Relaxed point defects in Ca2WO5 (P21/c)

Each is one defect in a periodic cell, named by the atoms that it adds and removes. Nearby atoms may have rearranged, and its site needn't be the most stable one. Unless it was free, the lattice is the bulk crystal's, which may come from another functional.

One W vacancy (Ca32O80W15, charge +3, atomic moments summing to 0.9 μB), loosely relaxed in HSE06:
127
Lattice="-3.811 0 -10.4533 7.4351 -10.5699 0.0016 -7.4351 -10.5699 -0.0016" pbc="T T T"
O -1.919 -15.263 -10.404
O -1.964 -9.839 -10.383
O -5.644 -5.966 -10.434
W -7.455 -5.379 -10.409
W -3.844 -0.106 -10.348
O -7.115 -14.028 -9.909
O -8.318 -11.08 -9.905
O -9.235 -10.031 -9.94
O 0.418 -14.3 -9.698
O 0.497 -8.965 -9.701
O -4.563 -9.154 -9.518
O -4.009 -19.725 -9.256
O -4.173 -14.398 -9.318
O -4.162 -3.883 -9.245
Ca -1.83 -13.136 -9.094
Ca -1.6 -7.744 -9.074
Ca -1.963 -2.686 -9.058
O -3.662 -11.575 -9.038
O -3.475 -6.392 -8.965
Ca -1.856 -18.373 -8.929
O -3.571 -16.914 -8.922
O -3.647 -1.142 -8.801
O -0.28 -11.381 -8.746
O -0.221 -5.922 -8.74
O -0.226 -16.717 -8.638
Ca -5.7 -12.822 -8.556
O -7.866 -11.334 -8.642
Ca 1.734 -12.85 -8.458
Ca 1.871 -7.499 -8.487
Ca -5.565 -7.356 -8.426
Ca -3.798 -15.418 -7.172
Ca -3.885 -10.132 -7.237
Ca 3.609 -10.168 -7.097
Ca -3.759 -4.854 -7.139
O -1.752 -14.03 -6.996
O -1.748 -8.735 -7.038
O -1.686 -19.335 -6.9
O -1.732 -3.419 -6.922
O -5.954 -14.256 -6.803
O 1.537 -8.981 -6.759
O -5.951 -8.933 -6.776
O 1.493 -14.321 -6.727
Ca -0.251 -10.474 -6.613
Ca -0.281 -15.787 -6.535
Ca -0.236 -5.194 -6.544
O -5.346 -11.753 -6.407
O 2.113 -11.802 -6.387
Ca -7.674 -10.459 -6.425
O 2.218 -6.491 -6.4
O -5.16 -6.487 -6.317
O -2.503 -11.6 -6.053
O -2.394 -16.907 -5.991
O -2.367 -6.311 -6.043
O -2.495 -1.013 -5.877
O -3.777 -13.888 -5.262
W -5.537 -13.244 -5.262
W -1.82 -13.167 -5.277
O -0.068 -12.532 -5.278
O -3.759 -8.614 -5.253
W -1.999 -7.966 -5.281
O -0.061 -7.249 -5.259
W -1.996 -18.539 -5.182
O -0.04 -17.817 -5.197
W 1.908 -13.255 -5.226
O -7.492 -12.522 -5.21
O 3.687 -8.603 -5.177
W -5.715 -7.892 -5.199
W 1.709 -7.88 -5.23
O -3.757 -3.317 -5.199
W -1.819 -2.599 -5.179
O -1.326 -9.552 -4.576
O -1.424 -14.8 -4.469
O -1.313 -20.105 -4.404
O -1.454 -4.255 -4.418
O 1.4 -14.642 -4.053
O -5.905 -9.384 -4.057
O 1.503 -9.332 -4.068
O 1.345 -4.076 -4.138
Ca -3.573 -10.675 -4.04
Ca -3.537 -15.92 -3.923
Ca -3.586 -5.372 -3.913
Ca 3.875 -10.66 -3.84
O -5.296 -12.2 -3.687
O 2.086 -12.151 -3.698
O -5.3 -6.882 -3.656
O 2.125 -6.813 -3.727
O -2.13 -12.371 -3.559
O -2.064 -17.676 -3.462
O -2.087 -7.145 -3.537
Ca 0.013 -10.968 -3.359
O -2.063 -1.83 -3.419
Ca -0.027 -16.288 -3.286
Ca -0.066 -5.706 -3.32
Ca -7.363 -11.009 -3.228
Ca -5.653 -13.779 -2.035
Ca 1.768 -13.633 -1.973
Ca 1.886 -8.281 -1.996
Ca -5.56 -8.317 -1.903
O -3.582 -14.991 -1.817
O -3.399 -9.824 -1.807
O 3.909 -9.746 -1.709
O -0.164 -9.434 -1.651
O -3.594 -4.636 -1.711
O -0.249 -14.793 -1.541
Ca -1.945 -13.329 -1.531
O -0.344 -4.173 -1.5
O -0.143 -20.148 -1.422
Ca -1.947 -18.575 -1.366
Ca -1.819 -7.877 -1.407
Ca -2.2 -2.812 -1.381
O 0.207 -11.986 -1.202
O 0.323 -6.684 -1.222
O 0.341 -17.311 -1.148
O -6.661 -11.993 -0.928
O 3.142 -12.166 -0.758
O 3.189 -6.829 -0.743
O -2.898 -10.033 -0.56
O -4.153 -7.112 -0.55
O -2.007 -11.102 -0.51
O -1.855 -16.444 -0.064
W -3.618 -15.805 -0.053
O 5.599 -11.298 -0.072
W 0.055 -10.467 -0.103
W 0.093 -15.829 -0.004
W 3.728 -10.567 -0.002
W 0.083 -5.257 -0.007
O 1.858 -4.604 -0.036

One W vacancy (Ca32O80W15, charge +2), loosely relaxed in HSE06:
127
Lattice="-3.811 0 -10.4533 7.4351 -10.5699 0.0016 -7.4351 -10.5699 -0.0016" pbc="T T T"
O -1.928 -15.248 -10.41
O -1.958 -9.858 -10.385
O -5.651 -5.975 -10.44
W -7.478 -5.373 -10.409
W -3.817 -0.104 -10.352
O -7.077 -14.051 -9.901
O -8.396 -11.27 -9.883
O -9.265 -10.139 -9.949
O 0.405 -14.304 -9.677
O 0.486 -8.96 -9.701
O -4.499 -9.137 -9.47
O -4.008 -19.714 -9.259
O -4.185 -14.4 -9.315
O -4.183 -3.892 -9.242
Ca -1.843 -13.127 -9.097
Ca -1.621 -7.772 -9.096
Ca -1.861 -18.424 -8.978
O -3.652 -11.578 -9.03
O -3.476 -6.393 -8.959
Ca -1.958 -2.659 -9.019
O -3.551 -16.915 -8.919
O -3.703 -1.16 -8.808
O -0.284 -11.382 -8.735
O -0.236 -5.939 -8.745
O -0.23 -16.734 -8.642
O -7.891 -11.44 -8.571
Ca -5.739 -12.781 -8.547
Ca 1.712 -12.845 -8.453
Ca 1.873 -7.505 -8.501
Ca -5.571 -7.364 -8.435
Ca -3.807 -15.413 -7.177
Ca -3.873 -10.137 -7.228
Ca 3.604 -10.177 -7.11
Ca -3.763 -4.86 -7.141
O -1.759 -14.024 -6.995
O -1.743 -8.736 -7.041
O -1.687 -19.324 -6.91
O -1.743 -3.443 -6.9
O -5.961 -14.251 -6.794
O 1.541 -8.987 -6.767
O -5.953 -8.941 -6.774
O 1.477 -14.323 -6.71
Ca -0.252 -10.474 -6.608
Ca -0.234 -5.204 -6.552
Ca -0.302 -15.792 -6.548
Ca -7.69 -10.483 -6.477
O -5.342 -11.756 -6.398
O 2.115 -11.806 -6.373
O 2.207 -6.492 -6.421
O -5.164 -6.494 -6.325
O -2.363 -6.312 -6.054
O -2.409 -16.901 -5.979
O -2.496 -11.6 -6.036
O -2.505 -1.025 -5.874
O -3.775 -13.895 -5.254
W -5.532 -13.241 -5.253
W -1.818 -13.169 -5.266
O -0.069 -12.528 -5.265
O -3.756 -8.616 -5.251
W -2.002 -7.964 -5.284
O -0.055 -7.245 -5.263
W -2 -18.54 -5.189
O -0.043 -17.815 -5.201
W 1.906 -13.259 -5.213
O -7.496 -12.523 -5.204
O 3.686 -8.61 -5.188
W -5.721 -7.898 -5.203
W 1.711 -7.879 -5.239
O -3.763 -3.323 -5.192
W -1.816 -2.605 -5.17
O -1.313 -9.544 -4.578
O -1.41 -14.808 -4.478
O -1.322 -20.108 -4.416
O -1.457 -4.257 -4.4
O -5.912 -9.385 -4.06
O 1.502 -9.333 -4.082
O 1.347 -4.074 -4.127
O 1.409 -14.644 -4.03
Ca -3.558 -10.654 -3.977
Ca -3.517 -15.917 -3.908
Ca -3.585 -5.365 -3.902
Ca 3.872 -10.662 -3.842
O -5.295 -12.197 -3.683
O 2.079 -12.149 -3.688
O -5.293 -6.888 -3.661
O 2.139 -6.815 -3.741
O -2.077 -7.126 -3.554
O -2.06 -17.684 -3.461
O -2.13 -12.387 -3.544
O -2.072 -1.831 -3.413
Ca -0.018 -16.295 -3.278
Ca 0.016 -10.964 -3.343
Ca -0.062 -5.707 -3.312
Ca -7.377 -11.006 -3.228
Ca -5.661 -13.775 -2.022
Ca 1.76 -13.631 -1.955
Ca 1.906 -8.294 -1.998
O -3.355 -9.698 -1.881
Ca -5.516 -8.36 -1.911
O -3.58 -14.977 -1.809
O 3.905 -9.749 -1.716
O -3.581 -4.624 -1.706
O -0.108 -9.417 -1.646
O -0.27 -14.795 -1.538
Ca -1.947 -13.28 -1.475
O -0.345 -4.178 -1.498
O -0.16 -20.141 -1.425
Ca -1.952 -18.585 -1.36
Ca -1.837 -7.918 -1.438
Ca -2.186 -2.792 -1.358
O 0.2 -12 -1.195
O 0.35 -6.681 -1.217
O 0.358 -17.309 -1.145
O -6.742 -12.009 -0.984
O 3.143 -12.176 -0.754
O 3.202 -6.831 -0.765
O -2.847 -9.87 -0.57
O -4.194 -7.087 -0.553
O -1.979 -11.002 -0.505
O -1.857 -16.461 -0.053
W -3.636 -15.804 -0.05
O 5.584 -11.28 -0.065
W 0.015 -10.47 -0.1
W 0.069 -15.836 -0.002
W 3.721 -10.569 0
W 0.063 -5.266 -0.003
O 1.856 -4.6 -0.022

One W vacancy (Ca32O80W15, charge +1, atomic moments summing to 0.9 μB), loosely relaxed in HSE06:
127
Lattice="-3.811 0 -10.4533 7.4351 -10.5699 0.0016 -7.4351 -10.5699 -0.0016" pbc="T T T"
W -0.193 -15.871 -10.418
O -1.943 -15.23 -10.401
W -10.965 -10.423 -10.411
O -2.04 -9.841 -10.384
O -5.652 -5.966 -10.428
W -3.894 -5.316 -10.434
O -6.993 -14.057 -9.912
O 0.489 -14.307 -9.705
O 0.4 -8.965 -9.698
O -4.623 -9.12 -9.585
O -4.109 -14.415 -9.294
O -4.15 -19.676 -9.189
O -4.095 -3.865 -9.229
Ca -1.871 -13.079 -9.105
O -7.932 -11.19 -9.059
Ca -1.627 -7.795 -9.133
Ca -1.891 -18.42 -9.004
O -3.725 -11.554 -9.047
Ca -1.93 -2.618 -9.016
O -3.557 -16.921 -8.92
O -3.47 -6.389 -8.932
O -3.539 -1.02 -8.898
O -0.23 -5.94 -8.76
O -0.248 -16.73 -8.674
O -0.307 -11.395 -8.722
Ca -5.604 -12.859 -8.52
Ca 1.818 -12.789 -8.502
Ca 1.807 -7.519 -8.498
Ca -5.61 -7.369 -8.468
O -7.709 -11.933 -7.977
Ca -3.853 -10.116 -7.265
Ca -3.779 -15.443 -7.175
Ca 3.606 -10.167 -7.123
Ca -3.764 -4.86 -7.141
O -1.751 -14.059 -7.02
O -1.774 -8.704 -7.045
O -1.66 -19.336 -6.905
O -1.777 -3.482 -6.882
O -5.948 -14.262 -6.75
O 1.493 -9 -6.752
O -5.89 -8.942 -6.814
O 1.494 -14.302 -6.748
Ca -0.262 -15.801 -6.572
Ca -0.291 -10.477 -6.637
Ca -0.244 -5.213 -6.548
O 2.188 -11.818 -6.388
O -5.233 -6.471 -6.379
O 2.194 -6.504 -6.418
O -5.216 -11.758 -6.294
Ca -7.579 -10.411 -6.271
O -2.452 -11.621 -6.105
O -2.417 -16.903 -5.992
O -2.401 -6.305 -6.007
O -2.473 -1.035 -5.876
W -1.802 -13.193 -5.303
O -0.049 -12.536 -5.306
W -2.006 -7.963 -5.263
O -0.069 -7.241 -5.254
W -2.012 -18.536 -5.197
O -0.05 -17.827 -5.215
O -3.749 -13.906 -5.244
W -5.519 -13.255 -5.211
W 1.911 -13.266 -5.232
O -7.474 -12.551 -5.164
O -3.769 -8.62 -5.235
O 3.671 -8.605 -5.212
W -5.713 -7.885 -5.228
W 1.701 -7.894 -5.239
O -3.753 -3.335 -5.17
W -1.812 -2.616 -5.174
O -1.325 -9.562 -4.614
O -1.37 -14.822 -4.507
O -1.381 -20.104 -4.385
O -1.409 -4.268 -4.393
O -6.018 -14.68 -4.072
O 1.414 -14.658 -4.058
Ca -3.586 -10.708 -4.06
O -6.03 -9.393 -4.145
O 1.497 -9.35 -4.085
Ca -3.554 -15.907 -3.9
Ca -3.532 -5.358 -3.88
Ca 3.847 -10.67 -3.849
O 2.061 -12.154 -3.705
O -5.256 -6.894 -3.707
O 2.133 -6.844 -3.732
O -2.117 -12.398 -3.592
O -5.301 -12.211 -3.64
O -2.066 -17.66 -3.478
O -2.063 -7.156 -3.524
Ca -0.012 -10.977 -3.362
O -2.096 -1.85 -3.413
Ca -0.011 -16.294 -3.285
Ca -0.027 -5.732 -3.283
Ca -7.452 -11.032 -3.151
Ca -5.71 -13.747 -1.988
Ca 1.75 -13.62 -1.958
O -3.329 -9.718 -2.009
Ca 1.893 -8.338 -1.984
Ca -5.492 -8.355 -1.936
O -3.585 -14.957 -1.82
O 3.829 -9.771 -1.719
O -0.153 -9.413 -1.709
O -3.578 -4.581 -1.723
O -0.368 -20.096 -1.472
O -0.262 -14.793 -1.534
Ca -1.953 -13.278 -1.499
O -0.336 -4.193 -1.485
Ca -2.086 -18.582 -1.376
Ca -1.919 -7.998 -1.38
Ca -2.171 -2.785 -1.342
O 0.193 -11.988 -1.224
O 0.433 -6.671 -1.166
O 0.442 -17.284 -1.143
O -6.77 -11.931 -1.045
O 3.238 -6.815 -0.802
O 3.077 -12.191 -0.72
O -3.028 -10.081 -0.657
O -2.013 -11.078 -0.615
O -4.097 -7.043 -0.629
O -1.876 -16.472 -0.061
W -3.792 -15.74 -0.055
O 5.547 -11.313 -0.063
W 0.017 -10.446 -0.144
W -0.091 -15.895 -0.009
W 3.846 -10.642 -0.001
O -5.559 -9.637 -0.005
O 1.857 -4.566 -0.003

One W vacancy (Ca32O80W15), loosely relaxed in HSE06:
127
Lattice="-3.811 0 -10.4533 7.4351 -10.5699 0.0016 -7.4351 -10.5699 -0.0016" pbc="T T T"
W -3.744 -15.811 -10.452
O -1.949 -15.206 -10.399
W 0.003 -10.604 -10.441
W -11 -10.46 -10.422
O -9.356 -9.794 -10.429
O -2.032 -9.824 -10.388
O -5.672 -5.976 -10.433
W -7.468 -5.344 -10.413
W -3.74 -5.273 -10.433
O -7.156 -14.015 -9.932
O 0.382 -8.935 -9.691
O 0.415 -14.292 -9.644
O -4.571 -9.108 -9.52
O -4.267 -14.413 -9.323
O -4.228 -3.902 -9.269
O -4.154 -19.659 -9.229
Ca -1.916 -18.422 -9.052
Ca -1.824 -13.064 -9.091
Ca -1.684 -7.827 -9.08
O -3.67 -11.546 -9.008
O -3.577 -16.89 -8.907
O -3.51 -6.397 -8.914
O -3.579 -1.029 -8.902
Ca -9.062 -12.81 -8.832
O -0.217 -5.953 -8.76
O -0.274 -16.734 -8.659
O -0.31 -11.358 -8.694
Ca 1.802 -12.767 -8.484
Ca -5.735 -12.654 -8.473
Ca 1.806 -7.498 -8.515
Ca -5.617 -7.356 -8.441
O -7.515 -11.583 -8.135
Ca -3.867 -15.382 -7.176
Ca -3.825 -10.098 -7.227
Ca -3.769 -4.817 -7.152
Ca 3.639 -10.141 -7.144
O -1.776 -14.053 -7.025
O -1.785 -8.708 -7.003
O -1.719 -19.281 -6.915
O -1.738 -3.475 -6.865
O 1.479 -8.981 -6.776
O -5.9 -8.912 -6.791
O 1.493 -14.271 -6.727
O -5.96 -14.197 -6.688
Ca -0.273 -15.771 -6.58
Ca -0.281 -10.476 -6.588
Ca -0.222 -5.199 -6.552
O 2.222 -11.786 -6.361
Ca -7.598 -10.469 -6.405
O 2.113 -6.47 -6.415
O -5.253 -6.44 -6.344
O -5.114 -11.708 -6.158
O -2.399 -11.605 -6.104
O -2.5 -16.868 -5.952
O -2.439 -6.291 -5.995
O -2.445 -1.028 -5.899
W -1.886 -13.211 -5.291
O -0.05 -12.539 -5.279
W 1.896 -7.95 -5.251
O -0.059 -7.236 -5.255
W -1.831 -18.449 -5.21
O -0.049 -17.805 -5.23
O -3.741 -13.878 -5.215
W 1.836 -13.217 -5.207
O -3.756 -8.587 -5.216
O 3.673 -8.588 -5.229
W -5.533 -7.93 -5.214
W -1.828 -7.88 -5.234
O -3.757 -3.306 -5.167
W -1.873 -2.633 -5.164
W -5.596 -13.189 -5.139
O -7.472 -12.553 -5.103
O -1.386 -9.549 -4.55
O -1.322 -14.819 -4.536
O -1.461 -20.062 -4.358
O -1.388 -4.265 -4.387
O -6.045 -9.351 -4.098
O 1.402 -9.358 -4.127
O -5.91 -14.654 -3.978
O 1.454 -14.631 -4.021
Ca -3.588 -10.679 -4.015
Ca -3.582 -15.904 -3.943
Ca 3.86 -10.645 -3.866
Ca -3.562 -5.336 -3.873
O 2.064 -12.118 -3.678
O -5.305 -6.862 -3.676
O 2.105 -6.862 -3.724
O -2.115 -12.397 -3.574
O -5.303 -12.161 -3.562
O -2.095 -17.626 -3.47
O -2.095 -7.124 -3.502
O -2.123 -1.84 -3.41
Ca -0.006 -16.284 -3.277
Ca -0.062 -10.998 -3.334
Ca 0.021 -5.694 -3.267
Ca -7.48 -11.001 -3.194
Ca 1.81 -8.39 -2.005
Ca 1.768 -13.602 -1.934
O -3.327 -9.707 -1.928
Ca -5.555 -8.364 -1.913
O -3.501 -15.131 -1.784
Ca -5.64 -13.652 -1.84
O 3.82 -9.764 -1.724
O -0.167 -9.437 -1.683
O -3.577 -4.551 -1.689
O -0.323 -20.061 -1.491
O -0.3 -14.79 -1.54
Ca -1.992 -13.228 -1.452
O -0.335 -4.213 -1.485
Ca -2.021 -18.611 -1.419
Ca -1.891 -7.977 -1.374
Ca -2.083 -2.736 -1.32
O 0.193 -11.996 -1.182
O 0.32 -6.724 -1.18
O 0.364 -17.287 -1.137
O 0.422 -1.387 -1.108
O 3.145 -6.965 -0.783
O 3.071 -12.176 -0.689
O -1.972 -11.031 -0.552
O -2.997 -10.049 -0.572
O -4.206 -7.031 -0.606
O -4.011 -13.022 -0.307
O -1.887 -16.514 -0.057
W 0.012 -10.453 -0.099
W 3.745 -5.411 -0.134
O 5.522 -11.26 -0.037
O 1.878 -4.726 -0.029

One W vacancy (Ca32O80W15, charge -2), loosely relaxed in HSE06:
127
Lattice="-3.811 0 -10.4533 7.4351 -10.5699 0.0016 -7.4351 -10.5699 -0.0016" pbc="T T T"
W -3.711 -15.823 -10.444
O -1.974 -15.085 -10.368
O -5.544 -11.534 -10.413
W -3.939 -10.748 -10.43
W -11.113 -10.526 -10.446
O -1.892 -9.926 -10.392
W -7.482 -5.324 -10.448
O -2.009 -4.611 -10.45
O -7.055 -8.684 -10.196
O -7.154 -14.118 -9.837
O 0.463 -8.883 -9.741
O 0.355 -14.266 -9.601
O -4.379 -14.5 -9.342
O -4.193 -9.238 -9.295
O -4.333 -3.934 -9.316
O -4.138 -19.712 -9.21
Ca -1.746 -18.568 -9.163
Ca -1.634 -13.096 -9.068
Ca -1.737 -7.914 -9.135
O -3.452 -16.93 -8.956
O -3.529 -6.408 -8.971
O -3.39 -11.693 -8.89
Ca -1.661 -2.411 -8.885
O -3.556 -1.101 -8.916
O -0.247 -16.78 -8.73
O -0.207 -11.344 -8.668
O -0.318 -6.024 -8.725
Ca -5.642 -7.601 -8.615
Ca -5.774 -12.741 -8.451
Ca 1.791 -12.738 -8.514
Ca 1.832 -7.536 -8.528
O -7.619 -11.711 -8.167
Ca -3.842 -15.423 -7.177
Ca -3.741 -10.176 -7.214
Ca 3.656 -10.18 -7.172
Ca -3.861 -4.895 -7.191
O -1.741 -14.041 -6.95
O -1.714 -8.741 -6.971
O -1.737 -19.298 -6.945
O -1.785 -3.512 -6.905
O -5.921 -9.019 -6.803
O 1.481 -9.015 -6.765
Ca -0.244 -15.815 -6.656
O 1.509 -14.29 -6.722
O -5.933 -14.283 -6.645
Ca -0.239 -10.522 -6.558
Ca -0.275 -5.214 -6.575
Ca -7.666 -10.524 -6.474
O -5.319 -6.531 -6.471
O 2.204 -11.803 -6.377
O 2.154 -6.519 -6.426
O -5.126 -11.783 -6.208
O -2.492 -16.871 -5.963
O -2.373 -11.606 -5.972
O -2.493 -6.324 -5.998
O -2.441 -1.06 -5.918
O -0.059 -17.823 -5.271
W -5.54 -7.974 -5.281
O -0.053 -7.245 -5.284
W -1.832 -18.461 -5.234
O -3.752 -13.917 -5.172
W -1.998 -13.262 -5.202
W 1.714 -13.192 -5.203
O -0.058 -12.543 -5.2
O -3.753 -8.614 -5.242
O 3.672 -8.619 -5.23
W 1.901 -7.975 -5.248
W -1.824 -7.894 -5.246
O -3.771 -3.363 -5.164
W -2.012 -2.704 -5.179
W -5.714 -13.175 -5.145
O -7.488 -12.562 -5.126
O -1.325 -14.83 -4.474
O -1.343 -4.29 -4.457
O -1.444 -20.085 -4.408
O -1.416 -9.521 -4.439
O -6.072 -9.365 -4.131
O 1.383 -9.368 -4.101
O -5.917 -14.67 -3.975
O 1.48 -14.638 -4.028
Ca -3.575 -10.629 -3.919
Ca -3.606 -15.927 -3.847
Ca 3.908 -10.634 -3.848
O -5.334 -6.865 -3.765
Ca -3.565 -5.359 -3.822
O 2.164 -12.134 -3.711
O 2.096 -6.893 -3.721
O -5.274 -12.182 -3.57
O -2.104 -17.657 -3.495
O -2.095 -12.412 -3.465
O -2.047 -7.061 -3.53
O -2.094 -1.875 -3.439
Ca -0.005 -16.285 -3.298
Ca -0.003 -11.02 -3.261
Ca 0.016 -5.728 -3.299
Ca -7.488 -11.014 -3.216
O -3.65 -9.29 -1.999
Ca -5.741 -8.323 -1.956
Ca -5.682 -13.74 -1.915
Ca 1.907 -13.635 -1.931
Ca 1.801 -8.425 -1.92
O -3.574 -14.989 -1.763
O 3.865 -9.729 -1.766
O -3.515 -4.438 -1.703
O -0.21 -14.803 -1.57
O -0.334 -4.244 -1.551
O -0.407 -20.106 -1.525
O -0.225 -9.592 -1.51
Ca -1.818 -7.992 -1.461
Ca -2.072 -18.557 -1.374
Ca -1.872 -13.358 -1.336
Ca -2.026 -2.667 -1.272
O 0.165 -17.304 -1.181
O 0.456 -12.059 -1.221
O 0.293 -6.75 -1.208
O 0.412 -1.469 -1.143
O 3.111 -6.834 -0.793
O -4.542 -6.714 -0.77
O 3.235 -12.187 -0.738
O -3.161 -9.732 -0.679
O -5.65 -9.871 -0.094
O -1.91 -5.997 -0.07
O -1.914 -16.491 -0.01
W -3.669 -15.854 -0.01
O 5.553 -11.225 -0.014
W 3.73 -10.546 -0.001
W 0.046 -5.278 -0.009

One W vacancy (Ca32O80W15, charge -3, atomic moments summing to 0.8 μB), loosely relaxed in HSE06:
127
Lattice="-3.811 0 -10.4533 7.4351 -10.5699 0.0016 -7.4351 -10.5699 -0.0016" pbc="T T T"
O -1.872 -9.847 -10.426
O -5.611 -5.869 -10.415
W -3.693 -5.221 -10.426
O -1.904 -4.492 -10.443
Ca -7.353 -10.275 -10.082
O -6.967 -14.087 -9.9
O 0.482 -14.149 -9.785
O 0.457 -8.865 -9.713
O -4.266 -19.663 -9.266
O -4.199 -14.395 -9.302
O -4.246 -9.22 -9.335
O -4.08 -3.805 -9.205
Ca -1.606 -13.127 -9.118
Ca -1.695 -7.824 -9.14
Ca -1.746 -18.313 -8.985
O -3.551 -16.867 -8.957
O -3.294 -11.643 -9.013
Ca -1.794 -2.535 -8.952
O -3.466 -6.335 -8.924
O -3.5 -0.978 -8.935
O -0.327 -16.429 -8.704
O -0.19 -11.345 -8.724
O -0.265 -5.956 -8.747
Ca 1.847 -12.733 -8.565
O -7.327 -8.767 -8.621
Ca -5.592 -7.536 -8.56
Ca -5.683 -12.756 -8.516
Ca 1.815 -7.436 -8.502
O -7.647 -11.699 -8.434
Ca -3.648 -10.15 -7.338
Ca -3.741 -15.406 -7.193
Ca 3.557 -10.12 -7.168
Ca -3.813 -4.871 -7.167
O -1.704 -14.049 -6.983
O -1.717 -8.704 -7.033
O -2.012 -19.291 -6.901
Ca -7.672 -10.222 -6.852
O -1.779 -3.478 -6.911
O -5.998 -14.292 -6.765
O 1.511 -14.262 -6.778
O 1.531 -8.936 -6.738
Ca -0.19 -15.805 -6.551
Ca -0.222 -10.446 -6.623
O -5.64 -9.073 -6.604
Ca -0.325 -5.223 -6.553
O -5.166 -17.037 -6.361
O 2.129 -11.774 -6.434
O -5.312 -6.477 -6.406
O -5.048 -11.834 -6.335
O -2.382 -11.612 -6.08
O -2.37 -16.842 -5.98
O -2.419 -6.305 -6.047
O -2.532 -1.028 -5.916
W -5.525 -13.282 -5.267
W -1.768 -13.186 -5.269
W 1.945 -13.235 -5.258
O -7.464 -12.519 -5.317
O -0.026 -12.521 -5.263
O -0.045 -7.19 -5.266
W -2.031 -18.505 -5.185
O -0.064 -17.878 -5.25
O -3.731 -13.92 -5.24
W -5.69 -7.885 -5.204
W -1.976 -7.928 -5.198
W 1.72 -7.848 -5.195
O -3.743 -3.334 -5.199
W -1.771 -2.565 -5.231
O -3.722 -8.56 -5.121
O 3.635 -8.558 -5.051
O -1.312 -9.553 -4.591
O -1.351 -20.073 -4.473
O -1.358 -14.809 -4.471
O -1.382 -4.222 -4.427
Ca -3.682 -10.753 -4.266
O -5.974 -14.679 -4.059
O 1.382 -14.598 -4.094
O 1.429 -9.315 -4.072
O -5.964 -9.283 -3.962
Ca -3.602 -15.89 -3.88
Ca -3.478 -5.335 -3.856
O 2.156 -12.108 -3.76
Ca 3.92 -10.626 -3.833
O -5.435 -12.168 -3.747
O -5.256 -6.792 -3.711
O 2.088 -6.815 -3.669
O -2.117 -12.369 -3.58
O -2.005 -7.076 -3.569
O -2.095 -17.621 -3.464
O -2.032 -1.8 -3.467
Ca -0.042 -16.252 -3.281
Ca 0.021 -10.953 -3.321
Ca -7.422 -10.949 -3.29
Ca -0.069 -5.741 -3.199
Ca -5.66 -13.657 -1.992
Ca 1.863 -13.604 -1.984
O -3.862 -10.615 -1.959
Ca 1.858 -8.361 -1.927
Ca -5.667 -8.219 -1.908
O -3.574 -14.952 -1.817
O 3.926 -9.68 -1.766
O -3.557 -4.464 -1.761
O -0.383 -20.036 -1.563
O -0.307 -14.756 -1.563
O -0.133 -9.516 -1.555
O -0.339 -4.168 -1.487
Ca -1.954 -13.24 -1.437
O -4.091 -11.784 -1.395
Ca -2.052 -18.5 -1.329
O 0.415 -12.031 -1.307
Ca -2.096 -2.648 -1.333
O 0.309 -17.232 -1.198
O 0.572 -6.593 -1.105
O 0.512 -1.344 -1.131
O 3.206 -12.117 -0.805
O 3.232 -6.806 -0.815
O -4.283 -6.881 -0.633
O 5.586 -11.189 -0.063
W -0.035 -10.626 -0.084
O -5.656 -9.628 -0.06
O -1.857 -16.441 -0.039
W -3.628 -15.784 -0.049
W 0.121 -15.748 -0.013
O 1.879 -15.115 -0.031
O -1.706 -11.406 -0.03
W 3.757 -10.513 -0.015
W -7.316 -10.423 -0.013
W -3.562 -5.308 -0.013
